Relaxed structures: YInSe2

In YInSe2, every Y atom was replaced by La or Lu. Each began in the structure of YInSe2, and the atoms and the lattice relaxed within its symmetry.

LaInSe2 (R-3m), held on the lattice of YInSe2, relaxed in PBEsol (VASP):
{"group": "R-3m", "cell": {"a": 4.062, "c": 22.803}, "sites": [["In", "3b", 0, 0, 0.5], ["La", "3a", 0, 0, 0], ["Se", "6c", 0, 0, 0.2559]]}

LaInSe2 (R-3m), held on the lattice of YInSe2, relaxed in r2SCAN (VASP):
{"group": "R-3m", "cell": {"a": 4.138, "c": 23.155}, "sites": [["In", "3b", 0, 0, 0.5], ["La", "3a", 0, 0, 0], ["Se", "6c", 0, 0, 0.2576]]}
